Relaxed structures from a DFT study of gaseous ZrOCl2; name: dichlorooxozirconium

They can include metastable forms and fragments. An ion may have rearranged or come apart. Learned potentials proposed many of the starting structures.

The neutral form of ZrOCl2 (2 Cl, 1 O and 1 Zr atoms, singlet), relaxed in ωB97X-D3(BJ):
4
pbc="F F F"
Zr 0.087 -0.122 -0.114
O -0.507 0.002 -1.723
Cl 1.693 1.527 0.482
Cl -1.273 -1.407 1.355

The cation of ZrOCl2 (2 Cl, 1 O and 1 Zr atoms, charge +1, doublet), relaxed in ωB97X-D3(BJ):
4
pbc="F F F"
Zr -0.083 -0.339 0.383
O 1.811 -0.376 0.102
Cl -0.648 1.743 1.034
Cl -1.08 -1.028 -1.518

The anion of ZrOCl2 (2 Cl, 1 O and 1 Zr atoms, charge -1, doublet), relaxed in ωB97X-D3(BJ):
4
pbc="F F F"
Zr -0.03 0.006 -0.096
O -0.427 -0.054 -1.814
Cl 1.75 1.589 0.555
Cl -1.293 -1.54 1.356
